Relaxed crystal structures

PbBr2 (Pnma), relaxed in r2SCAN:
{"group": "Pnma", "cell": {"a": 8.151, "b": 4.738, "c": 9.808}, "sites": [["Pb", "4c", 0.2326, 0.25, 0.08], ["Br", "4c", 0.0126, 0.25, 0.8427], ["Br", "4c", 0.1416, 0.25, 0.417]]}

PbIBr (Pnma), relaxed in r2SCAN:
{"group": "Pnma", "cell": {"a": 8.419, "b": 4.83, "c": 10.223}, "sites": [["Pb", "4c", 0.2457, 0.25, 0.0795], ["I", "4c", 0.0216, 0.25, 0.833], ["Br", "4c", 0.1394, 0.25, 0.4288]]}

PbI2 (P-3m1), relaxed in r2SCAN:
{"group": "P-3m1", "cell": {"a": 4.627, "c": 7.318}, "sites": [["Pb", "1a", 0, 0, 0], ["I", "2d", "1/3", "2/3", 0.2545]]}

PbI2 (P63/mmc), relaxed in r2SCAN:
{"group": "P6_3/mmc", "cell": {"a": 4.461, "c": 15.477}, "sites": [["Pb", "2c", "1/3", "2/3", 0.25], ["I", "4f", "1/3", "2/3", 0.6188]]}

PbBr2 (P63/m), relaxed in r2SCAN:
{"group": "P6_3/m", "cell": {"a": 12.452, "c": 4.424}, "sites": [["Pb", "6h", 0.1194, 0.4164, 0.25], ["Br", "6h", 0.2409, 0.2363, 0.25], ["Br", "6h", 0.52, 0.1381, 0.25]]}

PbBr2 (P-62m), relaxed in r2SCAN:
{"group": "P-62m", "cell": {"a": 8.169, "c": 4.634}, "sites": [["Pb", "1a", 0, 0, 0], ["Pb", "2d", "1/3", "2/3", 0.5], ["Br", "3f", 0.593, 0, 0], ["Br", "3g", 0.2577, 0, 0.5]]}
